Relaxed point defects in BaAg2SnS4 (P3121)

Each is one defect in a periodic cell, named by the atoms that it adds and removes. Nearby atoms may have rearranged, and its site needn't be the most stable one. Unless it was free, the lattice is the bulk crystal's, which may come from another functional.

Ag in place of one S atom (Ag19Ba9S35Sn9, charge -1), loosely relaxed in r2SCAN:
72
Lattice="9.9336 5.7352 0 0 11.4704 0 0 0 16.5055" pbc="T T T"
Ba 8.41 14.627 0.137
Ba 1.932 3.099 0.186
Ag 7.957 8.438 0.415
S 5.175 14.243 0.836
S 1.698 8.521 0.851
Ag 8.155 10.946 1.166
Ag 5.329 5 1.789
Ag 2.062 10.698 1.855
Sn 9.245 7.23 2.464
S 1.316 5.082 2.692
S 7.98 5.066 2.732
S 4.766 7.148 2.731
Sn 2.367 7.236 2.793
Ag 6.743 9.347 2.844
S 8.108 12.817 2.837
Sn 5.699 13.004 2.849
S 4.685 10.832 2.892
S 1.774 1.304 3.027
Ag 2.886 3.628 3.869
Ag 9.521 15.082 3.875
S 8.323 8.326 4.524
S 1.596 8.317 4.785
S 4.996 14.241 4.778
Ba 6.389 5.848 5.406
Ba 9.538 11.353 5.426
Ba 3.01 11.451 5.601
S 1.614 3.059 6.317
S 4.97 8.828 6.278
S 8.242 14.531 6.326
Ag 9.373 7.838 6.924
Ag 3.004 7.752 7.183
Ag 6.166 13.591 7.179
S 4.798 4.361 8.222
S 1.488 10.115 8.249
S 8.126 10.12 8.212
Sn 2.389 4.177 8.278
S 1.377 6.368 8.324
S 7.991 6.376 8.316
Sn 5.721 9.9 8.271
Sn 9.015 15.663 8.276
S 4.708 12.089 8.408
Ag 5.29 6.452 9.302
Ag 8.628 12.202 9.335
Ag 2.003 12.191 9.365
S 1.853 2.959 10.285
S 5.173 8.668 10.261
S 8.46 14.434 10.274
Ba 1.82 8.322 10.977
Ba 8.491 8.354 10.951
Ba 5.153 14.091 11.028
S 6.501 5.645 11.835
S 3.191 11.377 11.804
S 9.836 11.374 11.801
Ag 5.061 10.107 12.665
Ag 8.333 15.804 12.736
Ag 1.762 4.417 12.774
S 3.706 7.725 13.644
S 0.456 2.006 13.714
S 7.084 13.429 13.733
Sn 5.142 5.795 13.805
S 0.476 9.493 13.839
S 7.106 9.455 13.758
Sn 8.455 11.439 13.766
Sn 1.824 11.491 13.76
S 3.806 3.791 13.907
Ag 8.422 6.827 14.685
Ag 1.695 7.182 14.896
Ag 5.066 12.834 14.919
S 9.814 11.531 15.742
S 6.477 6.016 15.814
S 3.106 11.681 15.773
Ba 4.766 9.04 16.455

Ag in place of one S atom (Ag19Ba9S35Sn9, charge -3), loosely relaxed in r2SCAN:
72
Lattice="9.9336 5.7352 0 0 11.4704 0 0 0 16.5055" pbc="T T T"
Ba 5.282 8.901 0.059
Ba 1.767 3.09 0.203
S 2.068 8.456 0.672
S 5.148 14.37 0.762
S 8.509 8.417 1.14
Ag 2.058 10.725 1.592
Ag 5.844 5.103 1.757
Ag 8.471 10.537 2.223
S 8.337 4.953 2.279
S 4.753 10.926 2.558
Sn 2.624 7.329 2.709
S 8.186 12.884 2.681
Sn 5.785 13.102 2.701
S 1.608 1.297 2.801
S 1.518 5.205 2.761
S 5.023 7.141 2.887
Sn 9.075 7.109 3.234
Ag 9.604 15.071 3.809
Ag 2.582 3.454 4.146
Ag 5.985 9.422 4.076
S 1.879 8.64 4.576
S 4.968 14.206 4.655
S 8.062 9.884 5.236
Ba 0.068 6.292 5.524
Ba 3.197 11.458 5.491
Ba 6.103 5.704 5.703
Ag 9.189 7.636 5.93
S 8.238 14.673 6.181
S 1.761 2.624 6.396
S 4.894 8.77 6.409
Ag 5.99 13.931 7.178
Ag 3.044 7.664 7.381
Ag 8.381 9.755 7.754
S 4.655 4.427 8.113
S 8.199 6.557 8.125
S 1.526 10.017 8.145
Sn 9.054 15.759 8.155
S 4.698 12.114 8.32
Sn 0.996 3.87 8.358
Sn 5.872 9.974 8.372
S 1.412 6.335 8.457
Ag 5.195 6.411 9.277
Ag 2.209 12.038 9.323
Ag 8.792 11.952 9.378
S 8.397 14.386 10.05
S 5.036 8.613 10.259
S 1.765 2.753 10.365
Ba 5.037 14.253 10.72
Ba 1.831 8.35 10.959
Ba 8.433 8.212 11.075
S 6.576 5.618 11.771
S 9.77 11.328 11.774
S 3.252 11.371 11.825
Ag 8.385 15.563 12.484
Ag 5.038 9.856 12.596
Ag 1.72 4.288 12.654
S 7.045 13.408 13.585
Sn 5.199 5.755 13.726
S 3.74 7.673 13.689
S 0.452 1.983 13.81
S 3.811 3.789 13.779
S 0.506 9.484 13.771
Sn 8.42 11.442 13.752
Sn 1.861 11.489 13.758
S 7.102 9.44 13.851
Ag 1.72 6.939 14.801
Ag 5.014 13.026 14.877
Ag 8.448 7.278 15.204
S 6.505 5.899 15.722
S 9.739 11.542 15.747
S 3.21 11.613 15.727
Ba 8.501 14.552 16.356

Ag in place of one Ba atom (Ag19Ba8S36Sn9, charge -1), relaxed in r2SCAN:
72
Lattice="9.9336 5.7352 0 0 11.4704 0 0 0 16.5055" pbc="T T T"
Ba 5.097 8.87 0.026
Ba 8.446 14.635 0.013
S 8.357 8.618 0.733
S 5.159 14.265 0.736
S 1.859 8.55 0.804
Ag 5.302 5.042 1.682
Ag 8.619 10.848 1.671
Ag 1.952 10.741 1.82
S 1.311 5.1 2.618
S 8.016 5.177 2.639
S 1.45 1.466 2.652
Sn 9.005 7.377 2.686
S 4.769 7.119 2.81
Sn 2.356 7.254 2.771
S 8.072 12.891 2.829
Sn 5.681 13.164 2.804
S 4.518 11.05 3.072
Ag 9.543 15.205 3.844
Ag 2.699 3.479 3.894
Ag 6.101 9.432 3.97
S 4.99 3.051 4.629
S 1.542 8.312 4.731
S 8.244 8.476 4.676
Ba 6.431 5.758 5.502
Ag 4.39 11.494 5.536
Ba 9.571 11.484 5.503
S 1.528 3.178 6.26
S 4.99 8.484 6.343
S 8.239 14.502 6.296
Ag 6.091 13.55 6.987
Ag 9.54 7.751 7.138
Ag 2.723 7.977 7.084
S 4.568 11.933 8.005
Sn 2.361 4.215 8.227
S 4.776 4.348 8.185
Sn 5.687 9.782 8.215
S 8.082 10.039 8.189
S 1.456 10.01 8.333
Sn 9.009 15.575 8.3
S 8.028 6.314 8.359
S 1.339 6.385 8.386
Ag 1.942 12.191 9.21
Ag 5.329 6.403 9.344
Ag 8.654 12.081 9.344
S 1.844 2.921 10.197
S 8.352 14.321 10.248
S 5.154 8.657 10.266
Ba 5.1 14.04 10.941
Ba 1.836 8.276 11.027
Ba 8.464 8.3 10.986
S 6.522 5.607 11.781
S 9.825 11.327 11.786
S 3.185 11.352 11.756
Ag 1.758 4.294 12.638
Ag 8.377 15.74 12.628
Ag 5.05 10.11 12.686
S 0.458 1.96 13.678
Sn 5.161 5.729 13.746
S 3.782 7.709 13.703
Sn 8.457 11.467 13.745
S 7.056 13.428 13.667
S 3.815 3.731 13.775
S 0.49 9.483 13.816
S 7.097 9.483 13.805
Sn 1.859 11.466 13.752
Ag 5.047 12.788 14.832
Ag 1.749 7.147 14.873
Ag 8.362 7.14 14.862
S 6.49 5.869 15.735
S 9.786 11.646 15.728
S 3.161 11.602 15.763
Ba 1.821 3.202 16.463

Ag in place of one Sn atom (Ag19Ba9S36Sn8, charge -3), relaxed in r2SCAN:
72
Lattice="9.9336 5.7352 0 0 11.4704 0 0 0 16.5055" pbc="T T T"
S 1.826 8.499 0.819
S 8.48 8.49 0.775
S 5.201 14.289 0.768
Ag 2.136 10.818 1.587
Ag 8.669 10.775 1.605
Ag 5.252 5.051 1.672
S 1.313 5.128 2.749
S 7.977 5.14 2.699
Sn 5.737 13.057 2.74
Sn 2.378 7.284 2.786
Sn 9.038 7.301 2.759
S 4.711 10.878 2.802
S 8.135 12.812 2.834
S 1.499 1.327 2.866
S 4.791 7.103 2.851
Ag 2.924 3.623 3.717
Ag 9.55 15.116 3.752
Ag 6.264 9.39 3.861
S 4.935 14.173 4.713
S 1.614 8.42 4.757
S 8.263 8.383 4.759
Ba 6.285 5.739 5.505
Ba 2.979 11.476 5.513
Ba 9.588 11.48 5.526
S 1.606 3.08 6.245
S 8.252 14.569 6.237
S 4.937 8.782 6.275
Ag 6.278 13.509 7.104
Ag 2.933 7.82 7.226
Ag 9.576 7.788 7.218
S 1.494 10.123 8.143
Sn 2.372 4.185 8.237
S 4.788 4.335 8.152
S 8.132 10.098 8.2
S 4.727 12.07 8.22
S 7.995 6.341 8.313
S 1.351 6.366 8.307
Sn 5.728 9.872 8.273
Sn 9.032 15.633 8.252
Ag 5.244 6.393 9.318
Ag 2.108 12.11 9.42
Ag 8.658 12.149 9.402
S 1.803 2.955 10.194
S 5.172 8.621 10.227
S 8.441 14.432 10.223
Ba 5.056 13.972 11.044
Ba 8.485 8.309 11.125
Ba 1.814 8.679 11.246
S 3.257 11.479 11.644
S 6.459 5.592 11.774
S 9.788 11.425 11.783
Ag 5.067 10.393 12.686
Ag 1.607 4.273 12.778
Ag 8.348 15.92 12.78
S 0.354 2.087 13.602
Sn 5.092 5.733 13.748
S 3.734 7.711 13.724
Ag 1.829 11.496 13.741
Sn 8.409 11.481 13.74
S 6.975 13.426 13.694
S 3.764 3.734 13.78
S 7.005 9.516 13.776
S 0.367 9.392 13.896
Ag 8.37 6.986 14.736
Ag 1.588 7.22 14.76
Ag 5.038 12.545 14.789
S 6.449 5.896 15.729
S 9.737 11.559 15.73
S 3.256 11.431 15.852
Ba 1.832 2.746 16.26
Ba 5.063 8.961 16.447
Ba 8.484 14.625 16.372

Ag in place of one Sn atom (Ag19Ba9S36Sn8, charge -2, atomic moments summing to 0.7 μB), relaxed in r2SCAN:
72
Lattice="9.9336 5.7352 0 0 11.4704 0 0 0 16.5055" pbc="T T T"
S 1.823 8.495 0.816
S 8.486 8.487 0.752
S 5.156 14.251 0.753
Ag 2.124 10.811 1.562
Ag 8.672 10.77 1.598
Ag 5.24 5.019 1.658
S 1.324 5.117 2.724
S 7.975 5.127 2.693
Sn 9.04 7.289 2.743
Sn 5.714 13.04 2.742
S 1.506 1.332 2.82
S 4.793 7.08 2.838
Sn 2.381 7.277 2.783
S 4.692 10.861 2.77
S 8.113 12.8 2.825
Ag 2.921 3.625 3.741
Ag 6.248 9.372 3.842
Ag 9.54 15.104 3.769
S 8.269 8.39 4.732
S 4.934 14.155 4.722
S 1.61 8.406 4.755
Ba 6.294 5.739 5.505
Ba 2.975 11.477 5.514
Ba 9.596 11.482 5.523
S 1.604 3.091 6.249
S 4.937 8.801 6.268
S 8.264 14.567 6.263
Ag 6.266 13.536 7.126
Ag 2.936 7.826 7.22
Ag 9.562 7.809 7.203
Sn 2.378 4.195 8.239
S 4.793 4.362 8.16
S 1.51 10.122 8.198
S 8.12 10.118 8.201
S 4.713 12.089 8.244
S 1.362 6.379 8.329
S 7.998 6.354 8.314
Sn 5.716 9.895 8.266
Sn 9.042 15.648 8.267
Ag 5.245 6.428 9.321
Ag 8.659 12.16 9.415
Ag 2.12 12.114 9.458
S 1.806 2.96 10.196
S 5.144 8.657 10.235
S 8.464 14.442 10.249
Ba 5.098 14.024 11.024
Ba 8.459 8.319 11.06
Ba 1.805 8.618 11.225
S 3.289 11.53 11.728
S 6.449 5.597 11.786
S 9.829 11.439 11.805
Ag 1.607 4.193 12.742
Ag 5.093 10.369 12.711
Ag 8.33 15.899 12.801
S 0.349 1.987 13.522
S 3.731 7.723 13.707
Ag 1.834 11.463 13.734
Sn 8.43 11.479 13.745
S 7.018 13.44 13.707
S 3.757 3.716 13.794
Sn 5.069 5.728 13.751
S 7.048 9.499 13.778
S 0.361 9.48 13.98
Ag 8.342 7.025 14.728
Ag 5.021 12.573 14.716
Ag 1.601 7.265 14.792
S 6.439 5.891 15.724
S 9.781 11.543 15.719
S 3.262 11.391 15.767
Ba 1.801 2.809 16.272
Ba 8.445 14.602 16.446
Ba 5.09 8.913 16.464

Ba in place of one S atom (Ag18Ba10S35Sn9, charge +2), loosely relaxed in r2SCAN:
72
Lattice="9.9336 5.7352 0 0 11.4704 0 0 0 16.5055" pbc="T T T"
Ba 2.112 3.005 0.076
S 5.301 14.241 0.738
S 1.686 8.492 0.818
Ag 9.64 12.758 1.328
Ba 7.79 10.101 1.448
Ag 5.364 4.977 1.739
Ag 2.043 10.71 1.741
Sn 9.156 7.198 2.293
S 4.841 10.764 2.52
S 8.051 5.025 2.7
S 1.377 5.115 2.651
S 4.865 7.129 2.688
Sn 2.489 7.265 2.814
Sn 5.654 13.044 2.779
S 1.593 1.241 2.958
S 8.027 12.673 3.128
Ag 2.76 3.534 3.896
Ag 9.565 15.042 3.882
Ag 5.963 9.288 4.192
S 8.315 8.516 4.327
S 4.887 14.108 4.745
S 1.678 8.331 4.772
Ba 6.403 5.696 5.452
Ba 2.958 11.416 5.58
Ba 9.648 11.385 5.626
S 1.605 2.999 6.288
S 8.262 14.493 6.273
S 4.946 8.686 6.4
Ag 9.331 7.845 6.839
Ag 2.881 7.736 7.227
Ag 6.241 13.516 7.173
S 4.817 4.321 8.168
S 8.005 6.345 8.231
S 8.153 10.048 8.217
S 1.505 10.073 8.175
Sn 9.032 15.632 8.232
Sn 2.419 4.086 8.272
Sn 5.762 9.884 8.324
S 4.714 12.047 8.334
S 1.374 6.26 8.383
Ag 5.329 6.392 9.304
Ag 2.07 12.07 9.409
Ag 8.642 12.13 9.358
S 8.477 14.388 10.22
S 1.87 2.86 10.264
S 5.219 8.62 10.286
Ba 8.53 8.227 10.918
Ba 1.806 8.296 10.889
Ba 5.169 14.014 10.958
S 6.538 5.594 11.78
S 9.726 11.229 11.845
S 3.243 11.289 11.818
Ag 8.399 15.748 12.592
Ag 1.727 4.245 12.689
Ag 5.078 9.89 12.688
S 3.587 7.576 13.471
Sn 5.089 5.702 13.665
Sn 1.817 11.425 13.722
S 7.076 13.432 13.742
S 0.438 1.933 13.757
S 3.82 3.676 13.815
S 0.483 9.41 13.79
Sn 8.385 11.431 13.799
S 6.985 9.512 14.182
Ag 1.593 6.955 14.688
Ag 8.261 7.111 14.712
Ag 5.048 12.696 14.828
S 6.306 6.115 15.725
S 3.119 11.562 15.743
S 9.838 11.286 15.767
Ba 8.283 15.225 16.248
Ba 4.553 8.767 16.259

Ba in place of one S atom (Ag18Ba10S35Sn9, charge +4), relaxed in r2SCAN:
72
Lattice="9.9336 5.7352 0 0 11.4704 0 0 0 16.5055" pbc="T T T"
Ba 8.64 7.879 0.413
S 1.66 8.654 0.825
S 5.344 14.393 0.83
Ag 1.926 10.951 1.645
Ag 5.392 5.171 1.706
Ag 9.088 11.163 1.698
S 1.402 1.614 2.629
S 4.618 10.969 2.631
S 1.579 5.252 2.671
S 4.839 7.293 2.707
S 7.99 5.61 2.805
Sn 2.443 7.474 2.778
Sn 5.735 13.078 2.807
S 8.143 13.1 2.916
S 8.282 9.401 3.406
Ag 9.468 15.396 3.766
Ag 2.873 3.593 3.874
Sn 9.337 7.296 4.051
Ag 5.913 9.38 4.082
S 1.547 8.595 4.698
S 4.904 14.117 4.802
Ba 6.008 5.577 5.548
Ba 3.049 11.476 5.505
Ba 9.589 11.64 5.484
S 1.551 3.101 6.184
S 8.199 14.576 6.196
S 4.975 8.67 6.284
Ag 9.498 7.705 6.925
Ag 2.788 7.896 7.066
Ag 6.298 13.456 7.182
S 8.18 10.005 8.089
S 4.748 4.292 8.25
S 7.951 6.354 8.162
Sn 5.774 9.824 8.248
S 1.498 10.094 8.153
Sn 9.03 15.647 8.169
Sn 2.339 4.152 8.267
S 1.366 6.349 8.305
S 4.737 11.996 8.297
Ag 8.748 12.045 9.328
Ag 5.279 6.36 9.389
Ag 2.063 12.071 9.401
S 8.42 14.34 10.106
S 1.764 2.853 10.202
S 5.192 8.632 10.255
Ba 8.469 8.363 10.903
Ba 1.801 8.32 10.971
Ba 5.161 13.925 10.952
S 6.633 5.634 11.841
S 3.182 11.348 11.884
S 9.79 11.274 11.851
Ag 8.4 15.362 12.476
Ag 1.721 4.133 12.635
Ag 5 9.896 12.729
S 3.885 3.71 13.692
Sn 5.095 5.786 13.698
S 3.581 7.644 13.679
S 7.123 13.336 13.714
Ag 8.226 6.367 13.807
Sn 8.406 11.304 13.797
Sn 1.815 11.507 13.845
S 0.486 9.477 13.901
S 0.357 1.967 14.037
S 7.042 9.344 14.022
Ag 5.077 12.842 14.867
Ag 1.559 7.176 15.015
S 6.477 5.992 15.714
S 9.787 11.275 15.823
S 3.134 11.804 15.841
Ba 4.663 9.089 16.394
Ba 2.419 3.508 16.478
Ba 8.41 14.571 16.483

Ba in place of one S atom (Ag18Ba10S35Sn9, charge -2), loosely relaxed in r2SCAN:
72
Lattice="9.9336 5.7352 0 0 11.4704 0 0 0 16.5055" pbc="T T T"
Ba 8.374 14.565 0.026
Ba 1.64 3.032 0.096
Ba 5.133 8.902 0.096
S 1.919 8.523 0.693
S 5.143 14.154 0.812
S 8.411 8.404 0.914
Ag 5.321 4.92 1.746
Ag 8.55 10.659 1.714
Ag 1.961 10.751 1.652
S 8.027 5.038 2.587
S 1.54 5.185 2.552
Sn 2.601 7.341 2.655
S 8.17 12.807 2.72
S 1.453 1.306 2.82
S 4.964 7.076 2.8
S 4.786 10.744 2.804
Sn 5.752 12.938 2.797
Sn 8.91 7.295 3.088
Ag 9.725 15.243 3.737
Ag 2.753 3.469 3.886
S 1.909 8.651 4.547
Ag 5.936 9.734 4.719
S 4.948 14.071 4.74
Ba 0.14 6.162 5.253
Ba 6.233 5.536 5.457
Ag 8.682 8.212 5.576
Ba 2.99 11.593 5.624
S 1.428 3.11 6.134
S 8.437 14.554 6.133
S 7.737 10.449 6.305
S 4.918 8.386 6.643
Ag 6.722 12.96 6.997
Ag 2.55 8.314 7.327
Sn 3.073 4.602 7.569
S 8.216 6.781 7.91
S 5.924 4.155 8.226
S 1.285 10.369 8.163
Sn 8.683 15.859 8.161
S 1.206 6.408 8.276
S 4.923 11.845 8.309
Sn 6.13 9.634 8.473
Ba 9.686 9.405 8.592
Ag 5.247 6.246 9.199
Ag 2.339 12.307 9.207
S 2.58 3.24 9.749
Ag 9.052 12.537 9.67
S 4.71 8.303 10.277
S 8.566 14.817 10.373
Ba 5.407 13.857 10.751
Ba 1.758 8.555 10.93
Ba 7.654 7.865 11.313
S 9.436 10.855 11.587
S 3.091 11.415 11.776
Ag 1.735 3.93 12.043
S 6.175 5.301 11.968
Ag 4.794 9.743 12.465
Ag 8.203 15.874 12.969
S 0.262 1.909 13.64
S 7.031 13.349 13.609
Sn 8.274 11.292 13.679
S 3.56 7.667 13.786
Sn 1.749 11.48 13.764
S 3.384 3.725 13.944
Sn 4.822 5.629 13.905
S 6.781 9.417 13.908
S 0.399 9.484 13.883
Ag 4.893 13.1 14.75
Ag 1.502 7.056 14.88
Ag 8.217 7.056 14.943
S 9.619 11.445 15.649
S 3.129 11.645 15.705
S 6.292 5.832 15.798

Ba in place of one S atom (Ag18Ba10S35Sn9, charge -4), loosely relaxed in r2SCAN:
72
Lattice="9.9336 5.7352 0 0 11.4704 0 0 0 16.5055" pbc="T T T"
Ba 8.267 9.666 0.059
S 5.725 14.408 0.608
S 1.698 8.637 1.121
Ag 9.8 12.308 1.168
Ag 2.466 11.003 1.374
Ag 5.599 5.239 1.48
S 5.171 10.784 2.092
Sn 6.016 13.022 2.53
Sn 9.254 7.563 2.585
S 1.79 1.298 2.934
S 8.202 5.3 2.882
S 4.823 7.1 2.92
Sn 2.458 7.365 3.043
S 8.351 12.762 2.983
S 1.472 5.201 3.226
Ag 6.288 9.238 3.671
Ag 3.07 3.499 3.783
Ag 9.49 15.092 3.981
S 5.149 13.967 4.558
S 8.348 8.474 4.772
S 1.66 8.592 4.924
Ba 6.454 5.804 5.461
Ba 3.042 11.44 5.477
Ba 9.545 11.402 5.681
S 4.999 8.743 6.193
S 1.716 2.979 6.253
S 8.217 14.485 6.311
Ag 2.946 7.779 7.144
Ag 9.553 7.788 7.086
Ag 6.194 13.498 7.167
S 1.495 10.051 8.148
S 4.807 4.282 8.18
Sn 5.757 9.778 8.224
S 4.688 11.948 8.199
Sn 2.399 4.087 8.262
S 1.422 6.296 8.324
S 8.064 6.33 8.331
S 8.155 10.042 8.296
Sn 9.039 15.61 8.255
Ag 1.996 12.022 9.5
Ag 8.61 12.085 9.519
Ag 5.706 6.045 9.654
S 5.188 8.453 10.104
S 1.664 2.874 10.172
S 8.342 14.414 10.2
Ba 4.862 13.835 10.896
Ba 1.693 8.283 10.997
Ba 8.42 8.562 11.31
S 3.314 11.137 11.59
S 9.542 11.469 11.937
S 6.418 5.848 12.139
Ag 4.764 9.363 12.562
Ag 8.14 15.682 12.612
Sn 1.291 11.757 13.146
S 3.225 3.479 13.266
S 3.459 7.309 13.308
S 6.496 13.689 13.456
Ag 0.891 4.352 13.602
S 0.293 9.38 13.701
S 6.715 9.858 13.933
Sn 8.227 12.028 14.011
Sn 4.765 5.232 14.105
Ag 7.66 6.82 14.09
Ag 4.84 12.071 14.262
Ag 1.244 7.255 14.589
S 9.876 7.884 14.733
S 2.822 11.261 15.296
Ba 4.392 8.554 16.012
S 1.237 5.347 16.136
Ba 2.615 2.687 16.361
Ba 8.633 15.695 16.408
S 6.934 6.856 16.49

Ba in place of one S atom (Ag18Ba10S35Sn9, charge -1, atomic moments summing to 0.6 μB), loosely relaxed in r2SCAN:
72
Lattice="9.9336 5.7352 0 0 11.4704 0 0 0 16.5055" pbc="T T T"
Ba 8.382 14.561 0.017
Ba 1.673 3.033 0.1
Ba 5.129 8.88 0.121
S 1.909 8.505 0.679
S 5.126 14.157 0.791
S 8.405 8.422 0.935
Ag 1.912 10.737 1.634
Ag 5.299 4.921 1.73
Ag 8.58 10.692 1.684
S 7.987 5.071 2.569
S 1.479 5.172 2.568
Sn 2.561 7.315 2.648
S 8.147 12.813 2.728
S 1.439 1.304 2.801
S 4.923 7.058 2.813
S 4.768 10.74 2.811
Sn 5.729 12.937 2.768
Sn 8.9 7.308 3.098
Ag 9.641 15.219 3.701
Ag 2.74 3.49 3.872
S 1.823 8.637 4.52
Ag 5.992 9.74 4.672
S 4.915 14.064 4.72
Ba 0.059 6.137 5.262
Ba 6.222 5.502 5.421
Ba 2.885 11.623 5.533
Ag 8.708 8.134 5.625
S 1.402 3.141 6.145
S 8.425 14.559 6.149
S 7.688 10.365 6.414
S 4.792 8.332 6.514
Ag 6.565 13.098 6.934
Ag 2.398 8.344 7.19
Sn 3.062 4.623 7.567
S 8.204 6.81 7.933
S 1.265 10.419 8.118
Sn 8.649 15.869 8.186
S 5.955 4.16 8.256
S 1.213 6.409 8.277
Sn 5.931 9.618 8.25
S 4.871 11.846 8.259
Ba 9.715 9.395 8.64
Ag 2.301 12.351 9.173
Ag 5.359 6.244 9.299
S 2.61 3.252 9.751
Ag 9.203 12.524 9.87
S 4.983 8.407 10.291
S 8.646 14.814 10.393
Ba 1.908 8.648 10.831
Ba 5.431 13.837 10.789
Ba 7.836 7.743 11.5
S 9.399 10.742 11.612
S 3.108 11.477 11.783
S 6.191 5.266 11.963
Ag 1.744 3.935 12.058
Ag 4.856 9.948 12.59
Ag 8.203 15.804 12.965
S 7.058 13.329 13.617
S 0.286 1.9 13.737
S 3.594 7.677 13.678
Sn 8.295 11.272 13.73
S 0.434 9.462 13.828
Sn 1.769 11.464 13.79
S 3.404 3.705 13.929
Sn 4.82 5.623 13.888
S 6.81 9.4 13.967
Ag 4.908 13.053 14.727
Ag 1.549 7.091 14.815
Ag 8.247 7.052 15.063
S 9.696 11.456 15.65
S 3.159 11.615 15.718
S 6.273 5.822 15.792

Ba in place of one S atom (Ag18Ba10S35Sn9, charge -3, atomic moments summing to 0.7 μB), loosely relaxed in r2SCAN:
72
Lattice="9.9336 5.7352 0 0 11.4704 0 0 0 16.5055" pbc="T T T"
Ba 2.786 2.704 0.13
Ba 8.623 15.272 0.078
S 5.724 14.328 0.765
S 1.705 8.448 1.005
Ag 9.727 11.862 1.149
Ag 5.765 5.215 1.533
Ag 2.066 10.735 1.79
S 4.932 10.843 2.549
Sn 9.142 7.657 2.581
Sn 6.018 12.976 2.724
S 4.885 7.141 2.805
S 8.192 5.336 2.908
S 8.411 12.837 2.897
S 1.671 1.344 2.952
Sn 2.509 7.285 2.979
S 1.527 5.124 3.128
Ag 3.104 3.477 3.868
Ag 6.364 9.411 3.854
Ag 9.617 15.189 3.92
S 5.19 14.072 4.682
S 1.715 8.539 4.85
S 8.374 8.486 4.81
Ba 6.426 5.835 5.475
Ba 3.087 11.483 5.453
Ba 9.59 11.454 5.603
S 4.962 8.779 6.232
S 1.679 3.041 6.266
S 8.241 14.556 6.277
Ag 2.934 7.828 7.18
Ag 9.582 7.804 7.181
Ag 6.263 13.539 7.239
S 4.8 4.364 8.147
S 1.483 10.162 8.139
Sn 2.398 4.182 8.243
Sn 5.704 9.893 8.218
S 8.103 10.129 8.179
Sn 9.026 15.692 8.228
S 1.377 6.374 8.306
S 4.662 12.06 8.258
S 8.002 6.395 8.356
Ag 1.779 12.264 9.32
Ag 8.601 12.132 9.438
Ag 5.493 6.25 9.548
S 5.107 8.613 10.141
S 1.686 3.041 10.201
S 8.358 14.443 10.151
Ba 1.623 8.301 11.007
Ba 4.882 14.019 10.957
Ba 8.269 8.659 11.09
S 2.968 11.241 11.564
S 9.493 11.543 11.863
S 6.17 5.571 11.995
Ag 8.119 15.532 12.524
Ag 4.583 9.629 12.572
Ag 1.081 4.556 13.367
S 3.461 7.424 13.357
S 3.243 3.316 13.458
S 9.8 7.717 13.567
S 6.517 13.698 13.583
Sn 1.696 11.622 13.66
S 0.262 9.516 13.804
Ag 7.626 6.467 13.86
S 6.667 9.903 13.861
Sn 8.271 12.036 14.008
Sn 4.693 5.244 14.116
Ag 4.994 11.992 14.501
Ag 1.297 7.358 14.643
S 3.111 11.199 15.813
S 1.229 5.201 15.982
Ba 8.652 9.134 15.966
Ba 4.589 8.417 16.133
S 7.179 6.554 16.288

Ba in place of one Ag atom (Ag17Ba10S36Sn9, charge +1), loosely relaxed in r2SCAN:
72
Lattice="9.9336 5.7352 0 0 11.4704 0 0 0 16.5055" pbc="T T T"
Ba 8.45 14.636 0.005
S 5.188 14.244 0.736
S 8.499 8.467 0.779
S 1.867 8.586 0.763
Ag 8.668 10.729 1.63
Ag 5.222 4.997 1.69
Ag 1.995 10.831 1.675
S 1.372 5.136 2.607
S 4.77 10.812 2.555
S 7.923 5.117 2.747
Sn 2.384 7.302 2.712
S 8.196 12.824 2.747
Sn 5.807 12.984 2.672
S 4.783 7.08 2.829
Sn 9.007 7.26 2.78
S 1.476 1.345 2.953
Ag 3.138 3.742 3.541
Ag 6.172 9.311 3.817
Ag 9.556 15.183 3.82
S 1.624 8.427 4.703
S 8.218 8.397 4.741
S 4.944 14.003 4.656
Ba 3.269 11.233 5.297
Ba 6.074 5.632 5.548
Ba 9.529 11.668 5.492
S 1.965 3.928 6.007
S 4.934 8.693 6.294
S 8.154 14.583 6.267
Ba 0.083 1.846 7.117
Ag 2.777 7.991 7.185
Ag 6.181 13.529 7.152
S 1.302 10.363 7.975
S 8.138 10.047 8.191
Sn 2.427 4.447 8.278
Sn 5.744 9.817 8.255
S 4.705 12.005 8.272
Sn 8.862 15.62 8.313
S 4.799 4.321 8.41
S 7.734 6.265 8.447
S 1.337 6.576 8.515
Ag 8.647 12.091 9.395
Ag 5.27 6.42 9.538
Ag 2.377 12.003 9.531
S 1.518 2.867 9.894
S 5.103 8.72 10.281
S 8.497 14.352 10.294
Ba 1.836 8.34 11.109
Ba 8.3 8.315 11.107
Ba 5.219 14.014 11.064
S 6.474 5.59 11.848
S 9.792 11.314 11.783
S 3.181 11.396 11.858
Ag 1.7 4.133 12.474
Ag 5.039 10.105 12.745
Ag 8.325 15.795 12.751
S 0.368 1.975 13.688
S 3.738 7.704 13.682
S 7.079 13.43 13.703
S 3.72 3.698 13.75
Sn 5.066 5.698 13.772
S 0.461 9.471 13.841
Sn 1.757 11.49 13.801
Sn 8.473 11.46 13.771
S 7.08 9.493 13.875
Ag 5.026 12.834 14.831
Ag 1.728 7.149 14.892
Ag 8.283 7.066 14.858
S 3.127 11.637 15.749
S 9.803 11.6 15.749
S 6.397 5.841 15.763
Ba 1.805 3.169 16.482
Ba 5.142 8.843 16.48
